Relaxed crystal structures

PrB2O4Cl (P-1), relaxed in r2SCAN:
{"group": "P-1", "cell": {"a": 4.216, "b": 6.563, "c": 8.126, "alpha": 82.14, "beta": 89.08, "gamma": 72.14}, "sites": [["Pr", "2i", 0.2108, 0.0322, 0.2217], ["B", "2i", 0.1687, 0.3488, 0.854], ["B", "2i", 0.4343, 0.4374, 0.1933], ["O", "2i", 0.0957, 0.4638, 0.1757], ["O", "2i", 0.1623, 0.1525, 0.921], ["O", "2i", 0.3683, 0.7641, 0.7908], ["O", "2i", 0.4822, 0.3724, 0.8185], ["Cl", "2i", 0.1465, 0.2025, 0.5426]]}

KPtO(BO3) (P21/m), relaxed in r2SCAN:
{"group": "P2_1/m", "cell": {"a": 4.632, "b": 6.3, "c": 6.518, "beta": 109.27}, "sites": [["Pt", "2a", 0, 0, 0], ["K", "2e", 0.7756, 0.25, 0.4486], ["B", "2e", 0.4022, 0.25, 0.844], ["O", "2e", 0.1948, 0.25, 0.1943], ["O", "2e", 0.7197, 0.25, 0.8655], ["O", "4f", 0.26, 0.0597, 0.8136]]}

Ag3BO3 (R-3c), relaxed in r2SCAN:
{"group": "R-3c", "cell": {"a": 10.02, "c": 7.034}, "sites": [["Ag", "18e", 0.5382, 0, 0.25], ["B", "6a", 0, 0, 0.25], ["O", "18e", 0.1366, 0, 0.25]]}

BaAuBO3 (P21/m), relaxed in r2SCAN:
{"group": "P2_1/m", "cell": {"a": 3.867, "b": 5.722, "c": 8.796, "beta": 102.12}, "sites": [["Au", "2a", 0, 0, 0], ["Ba", "2e", 0.7848, 0.75, 0.3477], ["B", "2e", 0.3782, 0.25, 0.2906], ["O", "2e", 0.6296, 0.25, 0.4244], ["O", "4f", 0.2489, 0.0371, 0.2269]]}

BaAuBO3 (Cmcm), relaxed in r2SCAN:
{"group": "Cmcm", "cell": {"a": 6.063, "b": 10.576, "c": 5.933}, "sites": [["Ba", "4c", 0, 0.3725, 0.25], ["Au", "4a", 0, 0, 0], ["B", "4c", 0, 0.7455, 0.25], ["O", "4c", 0, 0.6181, 0.25], ["O", "8f", 0, 0.1889, 0.5473]]}

BaAuBO3 (C2/m), relaxed in r2SCAN:
{"group": "C2/m", "cell": {"a": 8.93, "b": 5.75, "c": 9.175, "beta": 112.55}, "sites": [["Au", "4e", 0.25, 0.25, 0], ["Ba", "4i", 0.674, 0, 0.3195], ["B", "4i", 0.5041, 0.5, 0.2714], ["O", "4i", 0.6546, 0.5, 0.3843], ["O", "8j", 0.423, 0.2902, 0.2198]]}

BaAuBO3 (C2/c), relaxed in r2SCAN:
{"group": "C2/c", "cell": {"a": 7.136, "b": 10.351, "c": 5.861, "beta": 113.76}, "sites": [["Au", "4a", 0, 0, 0], ["Ba", "4e", 0, 0.3665, 0.75], ["B", "4e", 0, 0.2514, 0.25], ["O", "4e", 0, 0.3816, 0.25], ["O", "8f", 0.0883, 0.1852, 0.1108]]}

KHgBO3 (C2/c), relaxed in PBEsol:
{"group": "C2/c", "cell": {"a": 7.094, "b": 10.184, "c": 6.024, "beta": 114.15}, "sites": [["Hg", "4a", 0, 0, 0], ["K", "4e", 0, 0.3651, 0.75], ["B", "4e", 0, 0.2524, 0.25], ["O", "4e", 0, 0.3822, 0.25], ["O", "8f", 0.0865, 0.1823, 0.1099]]}

KHgBO3 (P21/m), relaxed in PBEsol:
{"group": "P2_1/m", "cell": {"a": 3.703, "b": 5.856, "c": 8.69, "beta": 96.87}, "sites": [["Hg", "2a", 0, 0, 0], ["K", "2e", 0.7661, 0.75, 0.3947], ["B", "2e", 0.476, 0.25, 0.2549], ["O", "2e", 0.6838, 0.25, 0.3896], ["O", "4f", 0.3798, 0.0381, 0.1814]]}

KHgBO3 (P21/m), relaxed in r2SCAN:
{"group": "P2_1/m", "cell": {"a": 3.661, "b": 5.853, "c": 8.671, "beta": 95.28}, "sites": [["Hg", "2a", 0, 0, 0], ["K", "2e", 0.7927, 0.75, 0.3892], ["B", "2e", 0.4656, 0.25, 0.257], ["O", "2e", 0.6717, 0.25, 0.3891], ["O", "4f", 0.3698, 0.0389, 0.1832]]}

LiHgBO3 (P-1), relaxed in PBEsol:
{"group": "P-1", "cell": {"a": 3.482, "b": 5.763, "c": 7.484, "alpha": 92.02, "beta": 97.72, "gamma": 96.02}, "sites": [["Hg", "1a", 0, 0, 0], ["Hg", "1c", 0, 0.5, 0], ["Li", "2i", 0.7486, 0.7361, 0.3962], ["B", "2i", 0.7273, 0.2438, 0.3127], ["O", "2i", 0.707, 0.2598, 0.487], ["O", "2i", 0.7554, 0.0236, 0.2265], ["O", "2i", 0.6978, 0.4458, 0.2084]]}

Hg3(BO3)2 (C2/m), relaxed in PBEsol:
{"group": "C2/m", "cell": {"a": 6.994, "b": 6.221, "c": 8.663, "beta": 123.23}, "sites": [["Hg", "4e", 0.25, 0.25, 0], ["Hg", "2d", 0, 0.5, 0.5], ["B", "4i", 0.2394, 0.5, 0.2967], ["O", "4i", 0.2563, 0.5, 0.4601], ["O", "8j", 0.2244, 0.3015, 0.2152]]}

CsHgBO3 (C2/c), relaxed in r2SCAN:
{"group": "C2/c", "cell": {"a": 7.871, "b": 10.771, "c": 6.37, "beta": 110.49}, "sites": [["Hg", "4a", 0, 0, 0], ["Cs", "4e", 0, 0.3708, 0.75], ["B", "4e", 0, 0.2353, 0.25], ["O", "4e", 0, 0.3568, 0.25], ["O", "8f", 0.0828, 0.1678, 0.1192]]}

CsTaB2O6 (Amm2), relaxed in PBEsol:
{"group": "Amm2", "cell": {"a": 3.89, "b": 7.619, "c": 9.865}, "sites": [["Cs", "2a", 0, 0, 0], ["Ta", "2b", 0.5, 0, 0.38], ["B", "4e", 0.5, 0.1622, 0.6695], ["O", "2a", 0, 0, 0.3768], ["O", "2b", 0.5, 0, 0.7366], ["O", "4e", 0.5, 0.1754, 0.5323], ["O", "4e", 0.5, 0.191, 0.2472]]}
